Relaxed surfaces of KMo10Ti3S26 (P-6)

Miller indices refer to the conventional cell with roughly a = 11.7 Å, c = 8.3 Å. A slab's termination, or an adsorbate's site, needn't be the most stable one. Unless it was free, the lattice is the bulk crystal's, which may come from another functional.

A (0001) slab with H added as an adsorbate (1 H, 2 K, 20 Mo, 52 S and 6 Ti atoms), relaxed in RPBE with the first 53 atoms held:
81
Lattice="11.749 0 0 0 20.3499 0 0 0 24.1831" pbc="T T F"
K 5.873 16.959 6.817
S 6.796 0.32 9.297
S 3.626 1.028 9.289
S 0.471 1.816 9.292
S 9.047 2.63 9.288
S 5.874 3.392 9.291
S 2.757 4.127 9.296
S 11.298 4.935 9.326
S 8.069 5.724 9.295
S 4.948 6.52 9.289
S 1.827 7.316 9.326
S 10.374 8.098 9.324
S 7.21 8.859 9.291
S 4.068 9.673 9.291
S 0.923 10.498 9.293
S 9.502 11.199 9.285
S 6.344 11.986 9.29
S 3.173 12.801 9.286
S 0 13.567 9.286
S 8.627 14.305 9.294
S 5.421 15.102 9.319
S 2.201 15.901 9.295
S 10.825 16.697 9.285
S 7.708 17.495 9.319
S 4.494 18.28 9.32
S 1.335 19.038 9.291
S 9.944 19.852 9.291
Mo 0 0 10.841
Mo 8.607 0.835 10.843
Mo 5.421 1.596 10.844
Mo 2.294 2.304 10.843
Mo 10.848 3.073 10.843
Mo 7.657 3.896 10.843
Mo 4.546 4.683 10.844
Ti 1.413 5.43 10.83
Ti 9.871 6.237 10.829
Mo 6.723 7.037 10.843
Mo 3.664 7.858 10.843
Ti 0.466 8.683 10.828
Mo 8.986 9.419 10.841
Mo 5.875 10.175 10.842
Mo 2.733 11.01 10.84
Mo 11.295 11.771 10.839
Mo 8.168 12.479 10.84
Mo 4.974 13.248 10.84
Mo 1.782 14.071 10.84
Mo 10.421 14.858 10.839
Mo 0.848 17.212 10.84
Mo 9.539 18.033 10.841
Mo 3.111 19.594 10.843
Ti 7.287 15.605 10.853
Ti 3.996 16.412 10.855
Ti 6.34 18.858 10.855
S 4.487 18.283 12.314
S 6.795 0.314 12.395
S 3.627 1.035 12.399
S 0.47 1.811 12.394
S 9.047 2.626 12.398
S 5.875 3.391 12.4
S 2.752 4.13 12.39
S 11.296 4.927 12.364
S 8.076 5.726 12.388
S 4.951 6.521 12.398
S 1.834 7.32 12.364
S 10.368 8.105 12.363
S 7.21 8.863 12.392
S 4.07 9.677 12.392
S 0.922 10.495 12.386
S 9.501 11.202 12.394
S 6.345 11.99 12.391
S 3.17 12.803 12.394
S 0 13.567 12.393
S 8.631 14.302 12.386
S 5.419 15.113 12.358
S 2.203 15.903 12.393
S 10.824 16.695 12.396
S 7.698 17.496 12.358
S 1.324 19.034 12.391
S 9.944 19.852 12.391
H 4.411 18.352 13.668
K 11.746 6.79 14.853

A (0001) slab with H added as an adsorbate (1 H, 2 K, 20 Mo, 52 S and 6 Ti atoms), relaxed in RPBE with the first 53 atoms held:
81
Lattice="11.749 0 0 0 20.3499 0 0 0 24.1831" pbc="T T F"
K 5.873 16.959 6.817
S 6.796 0.32 9.297
S 3.626 1.028 9.289
S 0.471 1.816 9.292
S 9.047 2.63 9.288
S 5.874 3.392 9.291
S 2.757 4.127 9.296
S 11.298 4.935 9.326
S 8.069 5.724 9.295
S 4.948 6.52 9.289
S 1.827 7.316 9.326
S 10.374 8.098 9.324
S 7.21 8.859 9.291
S 4.068 9.673 9.291
S 0.923 10.498 9.293
S 9.502 11.199 9.285
S 6.344 11.986 9.29
S 3.173 12.801 9.286
S 0 13.567 9.286
S 8.627 14.305 9.294
S 5.421 15.102 9.319
S 2.201 15.901 9.295
S 10.825 16.697 9.285
S 7.708 17.495 9.319
S 4.494 18.28 9.32
S 1.335 19.038 9.291
S 9.944 19.852 9.291
Mo 0 0 10.841
Mo 8.607 0.835 10.843
Mo 5.421 1.596 10.844
Mo 2.294 2.304 10.843
Mo 10.848 3.073 10.843
Mo 7.657 3.896 10.843
Mo 4.546 4.683 10.844
Ti 1.413 5.43 10.83
Ti 9.871 6.237 10.829
Mo 6.723 7.037 10.843
Mo 3.664 7.858 10.843
Ti 0.466 8.683 10.828
Mo 8.986 9.419 10.841
Mo 5.875 10.175 10.842
Mo 2.733 11.01 10.84
Mo 11.295 11.771 10.839
Mo 8.168 12.479 10.84
Mo 4.974 13.248 10.84
Mo 1.782 14.071 10.84
Mo 10.421 14.858 10.839
Mo 0.848 17.212 10.84
Mo 9.539 18.033 10.841
Mo 3.111 19.594 10.843
Ti 7.287 15.605 10.853
Ti 3.996 16.412 10.855
Ti 6.34 18.858 10.855
S 6.797 0.323 12.39
S 3.628 1.023 12.399
S 0.471 1.801 12.389
S 9.036 2.61 12.395
S 5.876 3.392 12.4
S 2.76 4.119 12.406
S 8.077 5.73 12.39
S 4.953 6.521 12.397
S 1.827 7.311 12.369
S 10.366 8.093 12.36
S 7.209 8.862 12.391
S 4.07 9.678 12.392
S 0.924 10.505 12.384
S 9.502 11.203 12.395
S 6.346 11.991 12.391
S 3.174 12.807 12.395
S -0.001 13.569 12.392
S 8.631 14.302 12.387
S 5.424 15.109 12.358
S 2.194 15.899 12.388
S 10.823 16.696 12.394
S 7.702 17.491 12.357
S 4.499 18.272 12.358
S 1.335 19.034 12.391
S 9.943 19.849 12.392
S 11.148 4.849 12.544
H 0.784 4.943 12.776
K 0.418 8.663 14.885

A (0001) slab (2 K, 20 Mo, 52 S and 6 Ti atoms), relaxed in RPBE with the first 53 atoms held:
80
Lattice="11.749 0 0 0 20.3499 0 0 0 24.1831" pbc="T T F"
K 5.873 16.959 6.817
S 6.796 0.32 9.297
S 3.626 1.028 9.289
S 0.471 1.816 9.292
S 9.047 2.63 9.288
S 5.874 3.392 9.291
S 2.757 4.127 9.296
S 11.298 4.935 9.326
S 8.069 5.724 9.295
S 4.948 6.52 9.289
S 1.827 7.316 9.326
S 10.374 8.098 9.324
S 7.21 8.859 9.291
S 4.068 9.673 9.291
S 0.923 10.498 9.293
S 9.502 11.199 9.285
S 6.344 11.986 9.29
S 3.173 12.801 9.286
S 0 13.567 9.286
S 8.627 14.305 9.294
S 5.421 15.102 9.319
S 2.201 15.901 9.295
S 10.825 16.697 9.285
S 7.708 17.495 9.319
S 4.494 18.28 9.32
S 1.335 19.038 9.291
S 9.944 19.852 9.291
Mo 0 0 10.841
Mo 8.607 0.835 10.843
Mo 5.421 1.596 10.844
Mo 2.294 2.304 10.843
Mo 10.848 3.073 10.843
Mo 7.657 3.896 10.843
Mo 4.546 4.683 10.844
Ti 1.413 5.43 10.83
Ti 9.871 6.237 10.829
Mo 6.723 7.037 10.843
Mo 3.664 7.858 10.843
Ti 0.466 8.683 10.828
Mo 8.986 9.419 10.841
Mo 5.875 10.175 10.842
Mo 2.733 11.01 10.84
Mo 11.295 11.771 10.839
Mo 8.168 12.479 10.84
Mo 4.974 13.248 10.84
Mo 1.782 14.071 10.84
Mo 10.421 14.858 10.839
Mo 0.848 17.212 10.84
Mo 9.539 18.033 10.841
Mo 3.111 19.594 10.843
Ti 7.287 15.605 10.853
Ti 3.996 16.412 10.855
Ti 6.34 18.858 10.855
S 6.798 0.323 12.391
S 3.627 1.024 12.398
S 0.469 1.812 12.393
S 9.047 2.627 12.398
S 5.875 3.392 12.397
S 2.752 4.13 12.39
S 11.296 4.927 12.364
S 8.076 5.727 12.389
S 4.951 6.522 12.398
S 1.834 7.32 12.364
S 10.368 8.104 12.363
S 7.21 8.863 12.392
S 4.07 9.677 12.392
S 0.921 10.495 12.386
S 9.501 11.202 12.394
S 6.345 11.991 12.391
S 3.173 12.804 12.395
S 0 13.566 12.392
S 8.632 14.301 12.387
S 5.423 15.109 12.357
S 2.194 15.899 12.388
S 10.823 16.695 12.394
S 7.702 17.491 12.357
S 4.499 18.273 12.359
S 1.336 19.034 12.392
S 9.943 19.848 12.392
K -0.001 6.783 14.863

A (0001) slab with OH added as an adsorbate (1 H, 2 K, 20 Mo, 1 O, 52 S and 6 Ti atoms), relaxed in RPBE with the first 53 atoms held:
82
Lattice="11.749 0 0 0 20.3499 0 0 0 24.1831" pbc="T T F"
K 5.873 16.959 6.817
S 6.796 0.32 9.297
S 3.626 1.028 9.289
S 0.471 1.816 9.292
S 9.047 2.63 9.288
S 5.874 3.392 9.291
S 2.757 4.127 9.296
S 11.298 4.935 9.326
S 8.069 5.724 9.295
S 4.948 6.52 9.289
S 1.827 7.316 9.326
S 10.374 8.098 9.324
S 7.21 8.859 9.291
S 4.068 9.673 9.291
S 0.923 10.498 9.293
S 9.502 11.199 9.285
S 6.344 11.986 9.29
S 3.173 12.801 9.286
S 0 13.567 9.286
S 8.627 14.305 9.294
S 5.421 15.102 9.319
S 2.201 15.901 9.295
S 10.825 16.697 9.285
S 7.708 17.495 9.319
S 4.494 18.28 9.32
S 1.335 19.038 9.291
S 9.944 19.852 9.291
Mo 0 0 10.841
Mo 8.607 0.835 10.843
Mo 5.421 1.596 10.844
Mo 2.294 2.304 10.843
Mo 10.848 3.073 10.843
Mo 7.657 3.896 10.843
Mo 4.546 4.683 10.844
Ti 1.413 5.43 10.83
Ti 9.871 6.237 10.829
Mo 6.723 7.037 10.843
Mo 3.664 7.858 10.843
Ti 0.466 8.683 10.828
Mo 8.986 9.419 10.841
Mo 5.875 10.175 10.842
Mo 2.733 11.01 10.84
Mo 11.295 11.771 10.839
Mo 8.168 12.479 10.84
Mo 4.974 13.248 10.84
Mo 1.782 14.071 10.84
Mo 10.421 14.858 10.839
Mo 0.848 17.212 10.84
Mo 9.539 18.033 10.841
Mo 3.111 19.594 10.843
Ti 7.287 15.605 10.853
Ti 3.996 16.412 10.855
Ti 6.34 18.858 10.855
S 1.826 7.324 12.234
S 6.797 0.323 12.391
S 3.628 1.025 12.399
S 0.471 1.808 12.393
S 9.046 2.627 12.398
S 5.873 3.391 12.399
S 2.747 4.138 12.393
S 11.31 4.926 12.364
S 8.072 5.725 12.392
S 4.955 6.514 12.4
S 10.381 8.109 12.366
S 7.209 8.862 12.393
S 4.07 9.689 12.394
S 0.925 10.483 12.394
S 9.501 11.206 12.393
S 6.347 11.991 12.39
S 3.172 12.805 12.396
S 0 13.566 12.393
S 8.631 14.301 12.387
S 5.424 15.109 12.357
S 2.194 15.899 12.388
S 10.823 16.695 12.394
S 7.702 17.491 12.357
S 4.499 18.273 12.359
S 1.336 19.034 12.391
S 9.943 19.848 12.392
O 1.82 7.35 13.921
H 2.027 8.279 14.157
K 10.091 6.261 14.886

A (0001) slab with OH added as an adsorbate (1 H, 2 K, 20 Mo, 1 O, 52 S and 6 Ti atoms), relaxed in RPBE with the first 53 atoms held:
82
Lattice="11.749 0 0 0 20.3499 0 0 0 24.1831" pbc="T T F"
K 5.873 16.959 6.817
S 6.796 0.32 9.297
S 3.626 1.028 9.289
S 0.471 1.816 9.292
S 9.047 2.63 9.288
S 5.874 3.392 9.291
S 2.757 4.127 9.296
S 11.298 4.935 9.326
S 8.069 5.724 9.295
S 4.948 6.52 9.289
S 1.827 7.316 9.326
S 10.374 8.098 9.324
S 7.21 8.859 9.291
S 4.068 9.673 9.291
S 0.923 10.498 9.293
S 9.502 11.199 9.285
S 6.344 11.986 9.29
S 3.173 12.801 9.286
S 0 13.567 9.286
S 8.627 14.305 9.294
S 5.421 15.102 9.319
S 2.201 15.901 9.295
S 10.825 16.697 9.285
S 7.708 17.495 9.319
S 4.494 18.28 9.32
S 1.335 19.038 9.291
S 9.944 19.852 9.291
Mo 0 0 10.841
Mo 8.607 0.835 10.843
Mo 5.421 1.596 10.844
Mo 2.294 2.304 10.843
Mo 10.848 3.073 10.843
Mo 7.657 3.896 10.843
Mo 4.546 4.683 10.844
Ti 1.413 5.43 10.83
Ti 9.871 6.237 10.829
Mo 6.723 7.037 10.843
Mo 3.664 7.858 10.843
Ti 0.466 8.683 10.828
Mo 8.986 9.419 10.841
Mo 5.875 10.175 10.842
Mo 2.733 11.01 10.84
Mo 11.295 11.771 10.839
Mo 8.168 12.479 10.84
Mo 4.974 13.248 10.84
Mo 1.782 14.071 10.84
Mo 10.421 14.858 10.839
Mo 0.848 17.212 10.84
Mo 9.539 18.033 10.841
Mo 3.111 19.594 10.843
Ti 7.287 15.605 10.853
Ti 3.996 16.412 10.855
Ti 6.34 18.858 10.855
S 7.706 17.499 12.257
S 6.801 0.309 12.403
S 3.627 1.028 12.397
S 0.471 1.811 12.392
S 9.047 2.627 12.399
S 5.875 3.391 12.398
S 2.752 4.13 12.39
S 11.296 4.926 12.365
S 8.075 5.726 12.389
S 4.951 6.522 12.398
S 1.834 7.32 12.364
S 10.368 8.104 12.362
S 7.21 8.863 12.392
S 4.07 9.678 12.392
S 0.921 10.495 12.386
S 9.501 11.203 12.395
S 6.347 11.988 12.39
S 3.172 12.804 12.395
S 11.747 13.566 12.395
S 8.626 14.311 12.393
S 5.428 15.11 12.357
S 2.196 15.9 12.387
S 10.831 16.687 12.397
S 4.504 18.274 12.363
S 1.335 19.034 12.393
S 9.947 19.86 12.392
O 7.724 17.522 13.92
H 7.358 18.394 14.177
K 0 6.792 14.855

A (0001) slab (2 K, 20 Mo, 52 S and 6 Ti atoms), relaxed in RPBE with the first 53 atoms held:
80
Lattice="11.749 0 0 0 20.3499 0 0 0 24.1831" pbc="T T F"
K 5.873 16.959 6.817
S 6.796 0.32 9.297
S 3.626 1.028 9.289
S 0.471 1.816 9.292
S 9.047 2.63 9.288
S 5.874 3.392 9.291
S 2.757 4.127 9.296
S 11.298 4.935 9.326
S 8.069 5.724 9.295
S 4.948 6.52 9.289
S 1.827 7.316 9.326
S 10.374 8.098 9.324
S 7.21 8.859 9.291
S 4.068 9.673 9.291
S 0.923 10.498 9.293
S 9.502 11.199 9.285
S 6.344 11.986 9.29
S 3.173 12.801 9.286
S 0 13.567 9.286
S 8.627 14.305 9.294
S 5.421 15.102 9.319
S 2.201 15.901 9.295
S 10.825 16.697 9.285
S 7.708 17.495 9.319
S 4.494 18.28 9.32
S 1.335 19.038 9.291
S 9.944 19.852 9.291
Mo 0 0 10.841
Mo 8.607 0.835 10.843
Mo 5.421 1.596 10.844
Mo 2.294 2.304 10.843
Mo 10.848 3.073 10.843
Mo 7.657 3.896 10.843
Mo 4.546 4.683 10.844
Ti 1.413 5.43 10.83
Ti 9.871 6.237 10.829
Mo 6.723 7.037 10.843
Mo 3.664 7.858 10.843
Ti 0.466 8.683 10.828
Mo 8.986 9.419 10.841
Mo 5.875 10.175 10.842
Mo 2.733 11.01 10.84
Mo 11.295 11.771 10.839
Mo 8.168 12.479 10.84
Mo 4.974 13.248 10.84
Mo 1.782 14.071 10.84
Mo 10.421 14.858 10.839
Mo 0.848 17.212 10.84
Mo 9.539 18.033 10.841
Mo 3.111 19.594 10.843
Ti 7.287 15.605 10.853
Ti 3.996 16.412 10.855
Ti 6.34 18.858 10.855
S 6.798 0.323 12.391
S 3.627 1.024 12.398
S 0.469 1.812 12.393
S 9.047 2.627 12.398
S 5.874 3.391 12.397
S 2.754 4.129 12.388
S 11.305 4.93 12.366
S 8.069 5.725 12.39
S 4.946 6.522 12.399
S 1.824 7.317 12.364
S 10.377 8.107 12.363
S 7.21 8.862 12.392
S 4.068 9.676 12.392
S 0.923 10.496 12.384
S 9.501 11.202 12.394
S 6.345 11.992 12.391
S 3.173 12.804 12.394
S 0 13.566 12.392
S 8.632 14.301 12.387
S 5.423 15.11 12.357
S 2.194 15.899 12.388
S 10.823 16.695 12.394
S 7.702 17.491 12.357
S 4.499 18.273 12.359
S 1.336 19.034 12.392
S 9.943 19.848 12.392
K 10.029 6.287 14.889
